Relaxed surfaces of SmCrCoSi2 (P4/nmm)

Miller indices refer to the conventional cell with roughly a = 4.0 Å, c = 10.3 Å. A slab's termination, or an adsorbate's site, needn't be the most stable one. Unless it was free, the lattice is the bulk crystal's, which may come from another functional.

A (001) slab (4 Co, 4 Cr, 8 Si and 4 Sm atoms, net moment 0.2 μB), relaxed in r2SCAN with the first 10 atoms held:
20
Lattice="3.9477 0 0 0 3.9477 0 0 0 34.8257" pbc="T T F"
Si 2.961 2.961 12.519
Cr 2.961 0.987 14.04
Cr 0.987 2.961 14.04
Si 0.987 0.987 15.561
Sm 2.961 2.961 16.771
Si 0.987 0.987 18.055
Co 2.961 0.987 19.202
Co 0.987 2.961 19.202
Si 2.961 2.961 20.35
Sm 0.987 0.987 21.633
Si 0.987 0.987 7.895
Co 2.961 0.987 8.914
Co 0.987 2.961 8.914
Si 2.961 2.961 10.019
Sm 0.987 0.987 11.327
Si 2.961 2.961 22.844
Cr 2.961 0.987 24.364
Cr 0.987 2.961 24.363
Si 0.987 0.987 25.929
Sm 2.961 2.961 26.856

A (103) slab (16 Co, 16 Cr, 32 Si and 16 Sm atoms, net moment 6.6 μB), relaxed in r2SCAN:
80
Lattice="3.9477 0 0 0 31.4232 0 0 0 24.5397" pbc="T T F"
Cr 0.987 10.501 7.788
Si 0.987 23.712 7.828
Cr 0.987 26.223 7.775
Si 0.987 7.983 7.858
Co 2.961 2.592 8
Co 2.961 18.31 7.998
Si 2.961 0.432 8.334
Sm 2.961 5.826 8.288
Si 2.961 16.141 8.338
Sm 2.961 21.548 8.269
Si 0.987 3.448 8.64
Sm 0.987 13.896 8.573
Si 0.987 19.181 8.613
Sm 0.987 29.617 8.581
Si 2.961 11.633 8.772
Si 2.961 27.356 8.753
Cr 2.961 9.052 8.936
Cr 2.961 24.771 8.919
Co 0.987 1.177 9.134
Co 0.987 16.892 9.113
Cr 0.987 7.555 10.33
Cr 0.987 23.257 10.298
Co 2.961 15.372 10.418
Co 2.961 31.087 10.427
Si 0.987 5.065 10.495
Si 0.987 20.776 10.472
Si 2.961 13.13 10.748
Si 2.961 28.844 10.746
Sm 2.961 2.763 10.92
Sm 2.961 18.477 10.905
Sm 0.987 10.833 11.031
Sm 0.987 26.547 11.019
Si 0.987 0.41 11.272
Si 0.987 16.117 11.254
Si 2.961 8.559 11.418
Si 2.961 24.268 11.396
Cr 2.961 6.073 11.615
Co 0.987 13.879 11.627
Cr 2.961 21.783 11.587
Co 0.987 29.592 11.63
Co 2.961 12.426 12.913
Cr 0.987 20.233 12.925
Co 2.961 28.136 12.909
Cr 0.987 4.522 12.952
Si 0.987 2.038 13.144
Si 0.987 17.746 13.122
Si 2.961 10.188 13.286
Si 2.961 25.895 13.267
Sm 2.961 15.472 13.509
Sm 2.961 31.181 13.521
Sm 0.987 7.828 13.635
Sm 0.987 23.542 13.62
Si 0.987 13.175 13.791
Si 0.987 28.884 13.794
Si 2.961 21.24 14.045
Si 2.961 5.529 14.067
Co 0.987 10.933 14.121
Co 0.987 26.641 14.113
Cr 2.961 3.048 14.242
Cr 2.961 18.75 14.21
Co 2.961 9.413 15.427
Co 2.961 25.128 15.406
Cr 0.987 1.534 15.621
Cr 0.987 17.253 15.604
Si 0.987 14.673 15.768
Si 0.987 30.373 15.787
Si 2.961 7.125 15.927
Si 2.961 22.858 15.9
Sm 2.961 12.41 15.967
Sm 2.961 28.111 15.958
Si 0.987 10.164 16.202
Si 0.987 25.873 16.206
Sm 0.987 4.757 16.271
Sm 0.987 20.48 16.252
Co 0.987 7.995 16.542
Co 0.987 23.714 16.539
Si 2.961 2.593 16.712
Si 2.961 18.322 16.682
Cr 2.961 0.083 16.765
Cr 2.961 15.804 16.752

A (102) slab (16 Co, 16 Cr, 32 Si and 16 Sm atoms), relaxed in r2SCAN:
80
Lattice="3.9477 0 0 0 25.9949 0 0 0 27.8298" pbc="T T F"
Si 2.961 6.393 7.856
Si 2.961 19.39 7.856
Cr 0.987 0.666 8.475
Cr 0.987 13.663 8.475
Sm 0.987 4.185 8.57
Co 0.987 7.015 8.626
Sm 0.987 17.182 8.57
Co 0.987 20.012 8.626
Si 0.987 11.207 9.036
Si 0.987 24.205 9.036
Si 2.961 1.962 9.231
Si 2.961 14.96 9.231
Sm 2.961 9.091 9.819
Sm 2.961 22.088 9.819
Cr 2.961 12.446 9.868
Cr 2.961 25.444 9.868
Co 2.961 5.925 10.115
Co 2.961 18.922 10.115
Si 0.987 6.807 10.823
Si 0.987 19.804 10.823
Si 2.961 3.808 10.89
Si 2.961 16.805 10.89
Cr 0.987 11.202 11.536
Cr 0.987 24.2 11.536
Sm 0.987 1.599 11.612
Co 0.987 4.692 11.622
Sm 0.987 14.597 11.612
Co 0.987 17.69 11.623
Si 0.987 8.806 12.217
Si 0.987 21.803 12.217
Si 2.961 12.423 12.402
Si 2.961 25.42 12.402
Co 2.961 3.51 13.148
Sm 2.961 6.641 13.116
Cr 2.961 10.018 13.104
Co 2.961 16.507 13.148
Sm 2.961 19.638 13.116
Cr 2.961 23.016 13.104
Si 0.987 4.405 13.873
Si 0.987 17.403 13.873
Si 2.961 1.398 13.957
Si 2.961 14.396 13.957
Co 0.987 2.293 14.681
Cr 0.987 8.783 14.726
Sm 0.987 12.16 14.714
Co 0.987 15.291 14.682
Cr 0.987 21.78 14.726
Sm 0.987 25.157 14.714
Si 0.987 6.378 15.427
Si 0.987 19.375 15.427
Si 2.961 9.995 15.612
Si 2.961 22.992 15.612
Co 2.961 1.111 16.207
Sm 2.961 4.204 16.218
Co 2.961 14.108 16.207
Sm 2.961 17.202 16.218
Cr 2.961 7.598 16.294
Cr 2.961 20.596 16.294
Si 0.987 1.995 16.939
Si 0.987 14.993 16.939
Si 2.961 11.994 17.007
Si 2.961 24.991 17.007
Co 0.987 12.876 17.715
Co 0.987 25.873 17.715
Cr 0.987 6.354 17.962
Sm 0.987 9.71 18.011
Cr 0.987 19.352 17.962
Sm 0.987 22.708 18.011
Si 0.987 3.841 18.599
Si 0.987 16.839 18.599
Si 2.961 7.593 18.794
Si 2.961 20.591 18.794
Co 2.961 11.786 19.204
Co 2.961 24.784 19.204
Sm 2.961 1.618 19.259
Sm 2.961 14.616 19.259
Cr 2.961 5.137 19.355
Cr 2.961 18.135 19.355
Si 0.987 12.408 19.973
Si 0.987 25.406 19.973

A (104) slab (20 Co, 20 Cr, 40 Si and 20 Sm atoms, net moment 0.6 μB), relaxed in r2SCAN with the first 50 atoms held:
100
Lattice="3.9477 0 0 0 37.7329 0 0 0 28.6151" pbc="T T F"
Si 0.987 11.581 12.124
Sm 2.961 13.936 12.118
Si 0.987 16.25 12.051
Si 0.987 30.448 12.124
Sm 2.961 32.802 12.118
Si 0.987 35.116 12.051
Co 0.987 9.301 12.244
Cr 0.987 18.734 12.244
Co 0.987 28.168 12.244
Cr 0.987 37.601 12.244
Co 2.961 7.649 13.324
Cr 2.961 17.082 13.324
Co 2.961 26.516 13.324
Cr 2.961 35.949 13.324
Sm 0.987 3.015 13.45
Si 2.961 5.369 13.444
Sm 0.987 21.881 13.45
Si 2.961 24.235 13.444
Si 2.961 0.7 13.517
Si 2.961 19.567 13.517
Si 0.987 12.946 14.211
Si 0.987 31.812 14.211
Si 0.987 8.277 14.285
Sm 2.961 10.632 14.279
Si 0.987 27.144 14.285
Sm 2.961 29.498 14.279
Co 0.987 5.997 14.404
Cr 0.987 15.43 14.404
Co 0.987 24.863 14.404
Cr 0.987 34.297 14.404
Co 2.961 4.345 15.484
Cr 2.961 13.778 15.484
Co 2.961 23.212 15.484
Cr 2.961 32.645 15.484
Si 2.961 2.065 15.604
Sm 0.987 18.577 15.61
Si 2.961 20.931 15.604
Sm 0.987 37.443 15.61
Si 2.961 16.263 15.677
Si 2.961 35.129 15.677
Si 0.987 4.973 16.445
Sm 2.961 7.327 16.439
Si 0.987 9.642 16.371
Si 0.987 23.84 16.445
Sm 2.961 26.194 16.439
Si 0.987 28.508 16.371
Co 0.987 2.693 16.565
Cr 0.987 12.126 16.565
Co 0.987 21.559 16.564
Cr 0.987 30.993 16.565
Si 0.987 4.175 7.849
Cr 0.987 6.63 7.916
Cr 2.961 4.947 8.941
Si 2.961 7.478 9.135
Sm 0.987 9.747 9.24
Si 2.961 11.992 9.238
Co 2.961 14.181 9.198
Si 0.987 19.516 9.867
Si 0.987 14.939 9.965
Sm 2.961 17.324 9.976
Si 0.987 0.842 10.064
Cr 0.987 3.244 10.055
Co 0.987 12.625 10.118
Cr 0.987 22.012 10.166
Cr 2.961 20.405 11.107
Cr 2.961 1.553 11.169
Co 2.961 10.942 11.213
Si 2.961 4.04 11.317
Sm 0.987 6.352 11.262
Si 2.961 8.676 11.286
Si 2.961 22.979 11.301
Sm 0.987 25.253 11.364
Si 2.961 27.523 11.358
Co 2.961 29.716 11.366
Cr 2.961 29.423 17.539
Co 2.961 1.032 17.626
Cr 2.961 10.465 17.612
Co 2.961 19.933 17.647
Si 2.961 17.637 17.73
Sm 0.987 15.282 17.777
Sm 0.987 34.062 17.752
Si 2.961 36.433 17.761
Si 2.961 12.944 17.856
Si 2.961 31.886 17.862
Sm 2.961 22.795 18.397
Si 0.987 1.666 18.521
Sm 2.961 3.944 18.519
Co 0.987 37.202 18.504
Si 0.987 6.222 18.583
Si 0.987 20.604 18.645
Co 0.987 18.311 18.675
Cr 0.987 8.805 18.776
Cr 2.961 7.206 19.709
Co 2.961 16.637 19.772
Sm 0.987 11.893 19.914
Si 2.961 14.298 19.925
Si 2.961 9.705 20.003
Sm 2.961 19.456 20.53
Co 0.987 15.085 20.677
Si 0.987 17.286 20.685
